Relaxed structures from a DFT study of CH4 adsorbed on Mo(110)

They can include metastable forms and reference structures, such as a clean host or a free molecule. Learned potentials proposed many of the starting structures, and made any amorphous part.

A slab (CH4Mo64), relaxed in rev-vdW-DF2 with the first 32 atoms held:
69
Lattice="10.9074 0 0 -3.6358 10.2836 0 0 0 25" pbc="T T F"
Mo 0 0 6
Mo 2.727 0 6
Mo 5.454 0 6
Mo 8.181 0 6
Mo -0.909 2.571 6
Mo 1.818 2.571 6
Mo 4.545 2.571 6
Mo 7.272 2.571 6
Mo -1.818 5.142 6
Mo 0.909 5.142 6
Mo 3.636 5.142 6
Mo 6.363 5.142 6
Mo -2.727 7.713 6
Mo 0 7.713 6
Mo 2.727 7.713 6
Mo 5.454 7.713 6
Mo 0.909 1.285 8.226
Mo 3.636 1.285 8.226
Mo 6.363 1.285 8.226
Mo 9.089 1.285 8.226
Mo 0 3.856 8.226
Mo 2.727 3.856 8.226
Mo 5.454 3.856 8.226
Mo 8.181 3.856 8.226
Mo -0.909 6.427 8.226
Mo 1.818 6.427 8.226
Mo 4.545 6.427 8.226
Mo 7.272 6.427 8.226
Mo -1.818 8.998 8.226
Mo 0.909 8.998 8.226
Mo 3.636 8.998 8.226
Mo 6.363 8.998 8.226
Mo 2.728 0 10.463
Mo 5.453 0 10.462
Mo 8.181 0 10.463
Mo -0.91 2.571 10.463
Mo 1.817 2.57 10.464
Mo 4.545 2.571 10.463
Mo 7.271 2.571 10.462
Mo -1.818 5.142 10.463
Mo 0.909 5.142 10.463
Mo 3.637 5.143 10.464
Mo 6.363 5.141 10.463
Mo -2.727 7.713 10.463
Mo 0 7.713 10.463
Mo 2.726 7.713 10.463
Mo 5.455 7.714 10.465
Mo -3.636 10.283 10.465
Mo 0.91 1.287 12.597
Mo 3.637 1.285 12.598
Mo 6.362 1.286 12.599
Mo 9.088 1.29 12.594
Mo 0 3.857 12.599
Mo 2.727 3.857 12.599
Mo 5.455 3.856 12.598
Mo 8.18 3.857 12.599
Mo -0.909 6.427 12.599
Mo 1.817 6.427 12.599
Mo 4.544 6.426 12.598
Mo 7.272 6.424 12.596
Mo -1.814 8.999 12.595
Mo 0.908 8.998 12.599
Mo 3.631 8.998 12.594
Mo 6.364 8.997 12.606
H 6.67 8.805 15.516
H 9.792 0.11 16.171
H 5.007 9.016 16.158
C 6.057 9.307 16.282
H 6.414 9 17.273

A slab (CH4Mo64), relaxed in rev-vdW-DF2 with the first 32 atoms held:
69
Lattice="10.9074 0 0 -3.6358 10.2836 0 0 0 25" pbc="T T F"
Mo 0 0 6
Mo 2.727 0 6
Mo 5.454 0 6
Mo 8.181 0 6
Mo -0.909 2.571 6
Mo 1.818 2.571 6
Mo 4.545 2.571 6
Mo 7.272 2.571 6
Mo -1.818 5.142 6
Mo 0.909 5.142 6
Mo 3.636 5.142 6
Mo 6.363 5.142 6
Mo -2.727 7.713 6
Mo 0 7.713 6
Mo 2.727 7.713 6
Mo 5.454 7.713 6
Mo 0.909 1.285 8.226
Mo 3.636 1.285 8.226
Mo 6.363 1.285 8.226
Mo 9.089 1.285 8.226
Mo 0 3.856 8.226
Mo 2.727 3.856 8.226
Mo 5.454 3.856 8.226
Mo 8.181 3.856 8.226
Mo -0.909 6.427 8.226
Mo 1.818 6.427 8.226
Mo 4.545 6.427 8.226
Mo 7.272 6.427 8.226
Mo -1.818 8.998 8.226
Mo 0.909 8.998 8.226
Mo 3.636 8.998 8.226
Mo 6.363 8.998 8.226
Mo 0.001 0.001 10.465
Mo 2.727 0 10.463
Mo 5.454 0 10.462
Mo 8.18 0 10.463
Mo -0.909 2.571 10.463
Mo 1.817 2.57 10.465
Mo 4.545 2.571 10.463
Mo 7.271 2.571 10.462
Mo -1.818 5.142 10.462
Mo 0.908 5.142 10.463
Mo 3.635 5.141 10.464
Mo 6.363 5.142 10.463
Mo -2.726 7.712 10.463
Mo 0 7.713 10.462
Mo 2.727 7.713 10.463
Mo 5.455 7.714 10.464
Mo 0.908 1.287 12.607
Mo 3.64 1.286 12.594
Mo 6.363 1.285 12.599
Mo 9.086 1.285 12.595
Mo -0.001 3.86 12.595
Mo 2.728 3.858 12.597
Mo 5.454 3.856 12.598
Mo 8.18 3.857 12.599
Mo -0.909 6.427 12.599
Mo 1.817 6.428 12.598
Mo 4.545 6.427 12.599
Mo 7.272 6.427 12.599
Mo -1.817 8.994 12.594
Mo 0.909 8.998 12.599
Mo 3.635 8.999 12.598
Mo 6.361 8.997 12.597
H 1.162 1.738 15.509
H 0.104 0.381 16.023
H 1.866 0.321 16.35
C 0.988 0.975 16.284
H 0.825 1.48 17.245

A slab (CH4Mo64), relaxed in rev-vdW-DF2 with the first 32 atoms held:
69
Lattice="10.9074 0 0 -3.6358 10.2836 0 0 0 25" pbc="T T F"
Mo 0 0 6
Mo 2.727 0 6
Mo 5.454 0 6
Mo 8.181 0 6
Mo -0.909 2.571 6
Mo 1.818 2.571 6
Mo 4.545 2.571 6
Mo 7.272 2.571 6
Mo -1.818 5.142 6
Mo 0.909 5.142 6
Mo 3.636 5.142 6
Mo 6.363 5.142 6
Mo -2.727 7.713 6
Mo 0 7.713 6
Mo 2.727 7.713 6
Mo 5.454 7.713 6
Mo 0.909 1.285 8.226
Mo 3.636 1.285 8.226
Mo 6.363 1.285 8.226
Mo 9.089 1.285 8.226
Mo 0 3.856 8.226
Mo 2.727 3.856 8.226
Mo 5.454 3.856 8.226
Mo 8.181 3.856 8.226
Mo -0.909 6.427 8.226
Mo 1.818 6.427 8.226
Mo 4.545 6.427 8.226
Mo 7.272 6.427 8.226
Mo -1.818 8.998 8.226
Mo 0.909 8.998 8.226
Mo 3.636 8.998 8.226
Mo 6.363 8.998 8.226
Mo 0 0 10.462
Mo 2.727 0 10.463
Mo 8.181 0 10.463
Mo -0.909 2.571 10.463
Mo 1.818 2.571 10.462
Mo 4.544 2.572 10.463
Mo 7.271 2.57 10.465
Mo -1.817 5.143 10.464
Mo 0.91 5.141 10.463
Mo 3.636 5.142 10.462
Mo 6.362 5.142 10.463
Mo -2.728 7.713 10.463
Mo 0.001 7.714 10.465
Mo 2.727 7.713 10.463
Mo 5.454 7.712 10.462
Mo 1.817 10.282 10.466
Mo 0.908 1.286 12.599
Mo 3.635 1.29 12.594
Mo 6.364 1.288 12.597
Mo 9.091 1.285 12.598
Mo 0.001 3.855 12.598
Mo 2.727 3.856 12.6
Mo 5.453 3.857 12.598
Mo 8.181 3.857 12.599
Mo -0.91 6.425 12.596
Mo 1.819 6.422 12.594
Mo 4.546 6.427 12.599
Mo 7.271 6.428 12.598
Mo -1.823 8.998 12.594
Mo 0.91 8.998 12.61
Mo 3.641 8.999 12.594
Mo 6.363 8.998 12.6
H 1.382 9.478 15.458
H 0.182 8.179 15.789
C 0.828 8.941 16.245
H 0.213 9.659 16.8
H 1.547 8.457 16.917

A slab (CH4Mo64), relaxed in rev-vdW-DF2 with the first 32 atoms held:
69
Lattice="10.9074 0 0 -3.6358 10.2836 0 0 0 25" pbc="T T F"
Mo 0 0 6
Mo 2.727 0 6
Mo 5.454 0 6
Mo 8.181 0 6
Mo -0.909 2.571 6
Mo 1.818 2.571 6
Mo 4.545 2.571 6
Mo 7.272 2.571 6
Mo -1.818 5.142 6
Mo 0.909 5.142 6
Mo 3.636 5.142 6
Mo 6.363 5.142 6
Mo -2.727 7.713 6
Mo 0 7.713 6
Mo 2.727 7.713 6
Mo 5.454 7.713 6
Mo 0.909 1.285 8.226
Mo 3.636 1.285 8.226
Mo 6.363 1.285 8.226
Mo 9.089 1.285 8.226
Mo 0 3.856 8.226
Mo 2.727 3.856 8.226
Mo 5.454 3.856 8.226
Mo 8.181 3.856 8.226
Mo -0.909 6.427 8.226
Mo 1.818 6.427 8.226
Mo 4.545 6.427 8.226
Mo 7.272 6.427 8.226
Mo -1.818 8.998 8.226
Mo 0.909 8.998 8.226
Mo 3.636 8.998 8.226
Mo 6.363 8.998 8.226
Mo 0.001 0.001 10.465
Mo 2.727 0 10.463
Mo 5.454 0 10.462
Mo 8.18 0 10.463
Mo -0.909 2.571 10.463
Mo 1.817 2.57 10.465
Mo 4.545 2.571 10.463
Mo 7.271 2.571 10.462
Mo -1.818 5.142 10.462
Mo 0.908 5.142 10.463
Mo 3.635 5.141 10.464
Mo 6.363 5.142 10.463
Mo -2.726 7.712 10.463
Mo 0 7.713 10.462
Mo 2.727 7.713 10.463
Mo 5.455 7.714 10.464
Mo 0.908 1.286 12.607
Mo 3.641 1.286 12.594
Mo 6.363 1.285 12.6
Mo 9.086 1.285 12.595
Mo -0.001 3.861 12.595
Mo 2.728 3.858 12.596
Mo 5.454 3.856 12.599
Mo 8.18 3.857 12.599
Mo -0.909 6.427 12.599
Mo 1.817 6.428 12.598
Mo 4.545 6.427 12.599
Mo 7.272 6.427 12.598
Mo -1.817 8.994 12.594
Mo 0.909 8.998 12.599
Mo 3.635 8.998 12.598
Mo 6.361 8.996 12.598
H 0.436 1.362 15.489
H 2.082 0.836 15.981
C 1.214 1.444 16.265
H 1.515 2.494 16.364
H 0.803 1.079 17.215

A slab (CH4Mo64), relaxed in rev-vdW-DF2 with the first 32 atoms held:
69
Lattice="10.9074 0 0 -3.6358 10.2836 0 0 0 25" pbc="T T F"
Mo 0 0 6
Mo 2.727 0 6
Mo 5.454 0 6
Mo 8.181 0 6
Mo -0.909 2.571 6
Mo 1.818 2.571 6
Mo 4.545 2.571 6
Mo 7.272 2.571 6
Mo -1.818 5.142 6
Mo 0.909 5.142 6
Mo 3.636 5.142 6
Mo 6.363 5.142 6
Mo -2.727 7.713 6
Mo 0 7.713 6
Mo 2.727 7.713 6
Mo 5.454 7.713 6
Mo 0.909 1.285 8.226
Mo 3.636 1.285 8.226
Mo 6.363 1.285 8.226
Mo 9.089 1.285 8.226
Mo 0 3.856 8.226
Mo 2.727 3.856 8.226
Mo 5.454 3.856 8.226
Mo 8.181 3.856 8.226
Mo -0.909 6.427 8.226
Mo 1.818 6.427 8.226
Mo 4.545 6.427 8.226
Mo 7.272 6.427 8.226
Mo -1.818 8.998 8.226
Mo 0.909 8.998 8.226
Mo 3.636 8.998 8.226
Mo 6.363 8.998 8.226
Mo 2.728 0 10.463
Mo 5.454 0 10.462
Mo 8.181 0 10.463
Mo 10.907 -0.001 10.465
Mo -0.909 2.572 10.463
Mo 1.817 2.57 10.464
Mo 4.545 2.571 10.463
Mo 7.271 2.571 10.462
Mo -1.817 5.142 10.462
Mo 0.909 5.142 10.463
Mo 3.637 5.143 10.464
Mo 6.363 5.141 10.463
Mo -2.727 7.713 10.463
Mo 0 7.713 10.462
Mo 2.726 7.713 10.463
Mo 5.455 7.714 10.465
Mo 0.911 1.288 12.598
Mo 3.637 1.286 12.598
Mo 6.363 1.286 12.599
Mo 9.089 1.29 12.595
Mo 0 3.857 12.598
Mo 2.727 3.856 12.599
Mo 5.454 3.856 12.599
Mo 8.181 3.856 12.6
Mo -0.908 6.427 12.599
Mo 1.817 6.428 12.598
Mo 4.543 6.426 12.597
Mo 7.273 6.422 12.593
Mo -1.813 8.999 12.593
Mo 0.91 8.998 12.6
Mo 3.632 8.998 12.595
Mo 6.362 9 12.607
H 6.401 9.399 15.459
H 7.295 7.958 16.049
C 6.454 8.633 16.25
H 5.517 8.064 16.265
H 6.603 9.137 17.213
